Relaxed structures from a DFT study of WO2Cl adsorbed on Si-terminated tetragonal WSi2(112)

They can include metastable forms and reference structures, such as a clean host or a free molecule. Learned potentials proposed many of the starting structures, and made any amorphous part.

A slab (ClO2Si60W25), relaxed in rev-vdW-DF2 with the first 48 atoms held:
88
Lattice="12.8777 0 0 -3.2607 9.6582 0 0 0 25" pbc="T T F"
Si 3.079 3.092 6
Si 9.518 3.092 6
Si -0.154 6.311 6
Si 6.285 6.311 6
Si 3.051 9.531 6
Si 9.49 9.531 6
Si 5.51 2.3 6.67
Si 11.949 2.3 6.67
Si 2.276 5.519 6.67
Si 8.715 5.519 6.67
Si -0.957 8.739 6.67
Si 5.482 8.739 6.67
W 1.479 1.485 7.322
W 7.918 1.485 7.322
W 4.685 4.705 7.322
W 11.124 4.705 7.322
W 1.451 7.924 7.322
W 7.89 7.924 7.322
Si 3.887 0.671 7.973
Si 10.326 0.671 7.973
Si 0.654 3.89 7.973
Si 7.093 3.89 7.973
Si 3.86 7.109 7.973
Si 10.299 7.109 7.973
Si 3.085 3.098 8.643
Si 9.524 3.098 8.643
Si -0.148 6.317 8.643
Si 6.29 6.317 8.643
Si 3.057 9.537 8.643
Si 9.496 9.537 8.643
W 5.493 2.283 9.294
W 11.932 2.283 9.294
W 2.26 5.503 9.294
W 8.699 5.503 9.294
W -0.973 8.722 9.294
W 5.465 8.722 9.294
Si 1.462 1.468 9.946
Si 7.901 1.468 9.946
Si 4.668 4.688 9.946
Si 11.107 4.688 9.946
Si 1.435 7.907 9.946
Si 7.874 7.907 9.946
Si 3.893 0.676 10.616
Si 10.332 0.676 10.616
Si 0.66 3.896 10.616
Si 7.099 3.896 10.616
Si 3.866 7.115 10.616
Si 10.304 7.115 10.616
W 3.084 3.085 11.269
W 9.516 3.087 11.252
W -0.165 6.3 11.315
W 6.293 6.313 11.304
W 3.042 9.526 11.277
W 9.486 9.549 11.299
Si 5.506 2.291 11.874
Si 11.922 2.316 11.865
Si 2.272 5.509 11.879
Si 8.73 5.494 11.864
Si -0.971 8.738 11.878
Si 5.48 8.732 11.876
Si 1.474 1.473 12.743
Si 7.879 1.463 12.739
Si 11.077 4.66 12.652
Si 1.448 7.914 12.71
Si 4.654 4.678 12.765
Si 7.869 7.919 12.751
W 3.91 0.708 13.19
W 10.35 0.697 13.175
W 0.67 3.917 13.164
W 7.125 3.902 13.17
W 3.884 7.14 13.19
W 10.328 7.12 13.165
Si 9.47 3.046 13.896
Si 3.045 3.094 13.892
Si 6.218 6.306 13.921
Si 3.006 9.527 13.899
Si 9.495 9.462 13.917
Si -0.177 6.276 13.994
Si -0.713 2.157 14.41
Si 5.508 2.436 14.376
Si 2.3 5.594 14.38
Si 8.565 5.729 14.409
Si -0.804 8.693 14.367
Si 5.41 8.953 14.367
W 11.113 4.702 15.265
O 11.81 2.997 15.832
O 9.401 5.384 15.834
Cl -0.747 5.744 17.116

A slab (ClO2Si60W25), relaxed in rev-vdW-DF2 with the first 48 atoms held:
88
Lattice="12.8777 0 0 -3.2607 9.6582 0 0 0 25" pbc="T T F"
Si 3.079 3.092 6
Si 9.518 3.092 6
Si -0.154 6.311 6
Si 6.285 6.311 6
Si 3.051 9.531 6
Si 9.49 9.531 6
Si 5.51 2.3 6.67
Si 11.949 2.3 6.67
Si 2.276 5.519 6.67
Si 8.715 5.519 6.67
Si -0.957 8.739 6.67
Si 5.482 8.739 6.67
W 1.479 1.485 7.322
W 7.918 1.485 7.322
W 4.685 4.705 7.322
W 11.124 4.705 7.322
W 1.451 7.924 7.322
W 7.89 7.924 7.322
Si 3.887 0.671 7.973
Si 10.326 0.671 7.973
Si 0.654 3.89 7.973
Si 7.093 3.89 7.973
Si 3.86 7.109 7.973
Si 10.299 7.109 7.973
Si 3.085 3.098 8.643
Si 9.524 3.098 8.643
Si -0.148 6.317 8.643
Si 6.29 6.317 8.643
Si 3.057 9.537 8.643
Si 9.496 9.537 8.643
W 5.493 2.283 9.294
W 11.932 2.283 9.294
W 2.26 5.503 9.294
W 8.699 5.503 9.294
W -0.973 8.722 9.294
W 5.465 8.722 9.294
Si 1.462 1.468 9.946
Si 7.901 1.468 9.946
Si 4.668 4.688 9.946
Si 11.107 4.688 9.946
Si 1.435 7.907 9.946
Si 7.874 7.907 9.946
Si 3.893 0.676 10.616
Si 10.332 0.676 10.616
Si 0.66 3.896 10.616
Si 7.099 3.896 10.616
Si 3.866 7.115 10.616
Si 10.304 7.115 10.616
W 3.074 3.086 11.279
W 9.512 3.101 11.294
W -0.143 6.306 11.274
W 6.275 6.306 11.269
W 3.05 9.528 11.269
W 9.488 9.517 11.324
Si 5.504 2.303 11.877
Si 11.951 2.294 11.887
Si 2.276 5.51 11.879
Si 8.694 5.526 11.868
Si 5.467 8.741 11.874
Si -0.961 8.751 11.899
Si 11.104 4.681 12.722
Si 1.48 7.906 12.666
Si 7.857 7.891 12.712
Si 1.464 1.432 12.817
Si 7.893 1.452 12.763
Si 4.679 4.67 12.756
W 3.925 0.688 13.191
W 10.34 0.715 13.169
W 0.682 3.925 13.18
W 7.124 3.932 13.196
W 3.89 7.143 13.185
W 10.343 7.13 13.155
Si 3.083 3.016 13.897
Si 9.523 3.053 13.901
Si -0.143 6.235 13.876
Si 6.309 6.266 13.893
Si 3.052 9.473 13.896
Si 9.385 9.555 14.001
Si 5.734 2.201 14.356
Si 12.062 2.313 14.395
Si 2.531 5.381 14.374
Si 5.72 8.63 14.373
Si 8.994 5.396 14.468
Si -0.495 8.508 14.514
W 9.99 7.714 15.629
O 9.116 5.992 16.029
O -1.194 8.318 16.112
Cl 8.417 8.762 17.01

A slab (ClO2Si60W25), relaxed in rev-vdW-DF2 with the first 48 atoms held:
88
Lattice="12.8777 0 0 -3.2607 9.6582 0 0 0 25" pbc="T T F"
Si 3.079 3.092 6
Si 9.518 3.092 6
Si -0.154 6.311 6
Si 6.285 6.311 6
Si 3.051 9.531 6
Si 9.49 9.531 6
Si 5.51 2.3 6.67
Si 11.949 2.3 6.67
Si 2.276 5.519 6.67
Si 8.715 5.519 6.67
Si -0.957 8.739 6.67
Si 5.482 8.739 6.67
W 1.479 1.485 7.322
W 7.918 1.485 7.322
W 4.685 4.705 7.322
W 11.124 4.705 7.322
W 1.451 7.924 7.322
W 7.89 7.924 7.322
Si 3.887 0.671 7.973
Si 10.326 0.671 7.973
Si 0.654 3.89 7.973
Si 7.093 3.89 7.973
Si 3.86 7.109 7.973
Si 10.299 7.109 7.973
Si 3.085 3.098 8.643
Si 9.524 3.098 8.643
Si -0.148 6.317 8.643
Si 6.29 6.317 8.643
Si 3.057 9.537 8.643
Si 9.496 9.537 8.643
W 5.493 2.283 9.294
W 11.932 2.283 9.294
W 2.26 5.503 9.294
W 8.699 5.503 9.294
W -0.973 8.722 9.294
W 5.465 8.722 9.294
Si 1.462 1.468 9.946
Si 7.901 1.468 9.946
Si 4.668 4.688 9.946
Si 11.107 4.688 9.946
Si 1.435 7.907 9.946
Si 7.874 7.907 9.946
Si 3.893 0.676 10.616
Si 10.332 0.676 10.616
Si 0.66 3.896 10.616
Si 7.099 3.896 10.616
Si 3.866 7.115 10.616
Si 10.304 7.115 10.616
W 3.082 3.092 11.273
W 9.511 3.086 11.267
W -0.168 6.305 11.324
W 6.289 6.309 11.296
W 3.048 9.528 11.281
W 9.484 9.536 11.273
Si 5.511 2.295 11.879
Si 11.941 2.292 11.875
Si 2.268 5.527 11.889
Si 8.718 5.502 11.87
Si -0.938 8.73 11.9
Si 5.481 8.73 11.878
Si 1.463 1.498 12.657
Si 7.886 1.477 12.748
Si 4.659 4.68 12.739
Si 11.088 4.677 12.718
Si 7.856 7.912 12.749
Si 1.401 7.902 12.834
W 3.908 0.711 13.196
W 10.362 0.708 13.185
W 0.7 3.894 13.165
W 7.128 3.922 13.194
W 3.892 7.14 13.183
W 10.324 7.153 13.154
Si 3.049 3.073 13.897
Si 9.465 3.132 13.888
Si 6.221 6.318 13.906
Si 2.989 9.524 13.897
Si 9.421 9.545 13.872
Si -0.101 6.203 14.005
Si 5.489 2.441 14.366
Si 11.821 2.557 14.373
Si 2.385 5.516 14.399
Si 5.366 8.984 14.376
Si 8.554 5.841 14.466
Si -1.186 9.193 14.515
W -1.98 6.794 15.619
O 9.155 5.961 16.026
O -1.379 8.485 16.11
Cl -0.992 5.148 16.962

A slab (ClO2Si60W25), relaxed in rev-vdW-DF2 with the first 48 atoms held:
88
Lattice="12.8777 0 0 -3.2607 9.6582 0 0 0 25" pbc="T T F"
Si 3.079 3.092 6
Si 9.518 3.092 6
Si -0.154 6.311 6
Si 6.285 6.311 6
Si 3.051 9.531 6
Si 9.49 9.531 6
Si 5.51 2.3 6.67
Si 11.949 2.3 6.67
Si 2.276 5.519 6.67
Si 8.715 5.519 6.67
Si -0.957 8.739 6.67
Si 5.482 8.739 6.67
W 1.479 1.485 7.322
W 7.918 1.485 7.322
W 4.685 4.705 7.322
W 11.124 4.705 7.322
W 1.451 7.924 7.322
W 7.89 7.924 7.322
Si 3.887 0.671 7.973
Si 10.326 0.671 7.973
Si 0.654 3.89 7.973
Si 7.093 3.89 7.973
Si 3.86 7.109 7.973
Si 10.299 7.109 7.973
Si 3.085 3.098 8.643
Si 9.524 3.098 8.643
Si -0.148 6.317 8.643
Si 6.29 6.317 8.643
Si 3.057 9.537 8.643
Si 9.496 9.537 8.643
W 5.493 2.283 9.294
W 11.932 2.283 9.294
W 2.26 5.503 9.294
W 8.699 5.503 9.294
W -0.973 8.722 9.294
W 5.465 8.722 9.294
Si 1.462 1.468 9.946
Si 7.901 1.468 9.946
Si 4.668 4.688 9.946
Si 11.107 4.688 9.946
Si 1.435 7.907 9.946
Si 7.874 7.907 9.946
Si 3.893 0.676 10.616
Si 10.332 0.676 10.616
Si 0.66 3.896 10.616
Si 7.099 3.896 10.616
Si 3.866 7.115 10.616
Si 10.304 7.115 10.616
W 3.079 3.086 11.273
W 9.514 3.089 11.274
W -0.152 6.306 11.268
W 6.281 6.307 11.259
W 3.051 9.535 11.275
W 9.487 9.529 11.274
Si 5.507 2.304 11.908
Si 11.943 2.299 11.875
Si 2.269 5.518 11.876
Si 8.709 5.517 11.885
Si -0.959 8.737 11.882
Si 5.476 8.739 11.874
Si 4.67 4.657 12.747
Si 1.467 1.448 12.758
Si 7.9 1.448 12.762
Si 11.121 4.687 12.754
Si 1.432 7.882 12.765
Si 7.889 7.885 12.753
W 3.919 0.701 13.185
W 10.356 0.698 13.18
W 0.683 3.921 13.18
W 7.125 3.938 13.192
W 3.895 7.141 13.177
W 10.331 7.133 13.189
Si 6.29 6.259 13.847
Si 3.091 3.024 13.898
Si 9.542 3.045 13.866
Si -0.148 6.255 13.896
Si 3.055 9.452 13.881
Si 9.492 9.462 13.898
Si -0.694 2.186 14.366
Si 2.55 5.379 14.369
Si -0.751 8.646 14.366
Si 5.759 8.595 14.372
Si 5.841 2.095 14.466
Si 8.958 5.392 14.478
O 8.34 5.057 16.035
W 6.956 3.728 16.073
O 5.5 4.425 16.622
Cl 7.722 2.001 17.345

A slab (ClO2Si60W25), relaxed in rev-vdW-DF2 with the first 48 atoms held:
88
Lattice="12.8777 0 0 -3.2607 9.6582 0 0 0 25" pbc="T T F"
Si 3.079 3.092 6
Si 9.518 3.092 6
Si -0.154 6.311 6
Si 6.285 6.311 6
Si 3.051 9.531 6
Si 9.49 9.531 6
Si 5.51 2.3 6.67
Si 11.949 2.3 6.67
Si 2.276 5.519 6.67
Si 8.715 5.519 6.67
Si -0.957 8.739 6.67
Si 5.482 8.739 6.67
W 1.479 1.485 7.322
W 7.918 1.485 7.322
W 4.685 4.705 7.322
W 11.124 4.705 7.322
W 1.451 7.924 7.322
W 7.89 7.924 7.322
Si 3.887 0.671 7.973
Si 10.326 0.671 7.973
Si 0.654 3.89 7.973
Si 7.093 3.89 7.973
Si 3.86 7.109 7.973
Si 10.299 7.109 7.973
Si 3.085 3.098 8.643
Si 9.524 3.098 8.643
Si -0.148 6.317 8.643
Si 6.29 6.317 8.643
Si 3.057 9.537 8.643
Si 9.496 9.537 8.643
W 5.493 2.283 9.294
W 11.932 2.283 9.294
W 2.26 5.503 9.294
W 8.699 5.503 9.294
W -0.973 8.722 9.294
W 5.465 8.722 9.294
Si 1.462 1.468 9.946
Si 7.901 1.468 9.946
Si 4.668 4.688 9.946
Si 11.107 4.688 9.946
Si 1.435 7.907 9.946
Si 7.874 7.907 9.946
Si 3.893 0.676 10.616
Si 10.332 0.676 10.616
Si 0.66 3.896 10.616
Si 7.099 3.896 10.616
Si 3.866 7.115 10.616
Si 10.304 7.115 10.616
W 3.073 3.092 11.272
W 9.512 3.095 11.267
W -0.15 6.31 11.277
W 6.28 6.307 11.258
W 3.047 9.527 11.272
W 9.489 9.53 11.274
Si 5.509 2.295 11.874
Si 11.945 2.299 11.882
Si 2.282 5.516 11.908
Si 8.715 5.514 11.873
Si -0.958 8.732 11.876
Si 5.48 8.733 11.884
Si 1.441 1.475 12.757
Si 7.897 1.479 12.761
Si 4.638 4.689 12.756
Si 11.081 4.686 12.765
Si 1.416 7.906 12.762
Si 7.852 7.919 12.763
W 3.917 0.7 13.176
W 10.35 0.704 13.19
W 0.683 3.922 13.187
W 7.124 3.918 13.176
W 3.91 7.14 13.192
W 10.329 7.145 13.183
Si 6.246 6.311 13.849
Si 3.017 3.107 13.893
Si 9.467 3.095 13.891
Si -0.227 6.316 13.884
Si 9.422 9.534 13.897
Si 3.008 9.555 13.866
Si 11.87 2.491 14.37
Si 5.378 2.554 14.369
Si 8.609 5.742 14.371
Si -1.073 8.989 14.373
Si 2.08 5.841 14.465
Si 5.364 8.967 14.476
O 5.026 8.362 16.036
W 3.702 6.973 16.072
O 4.406 5.521 16.623
Cl 1.965 7.738 17.332
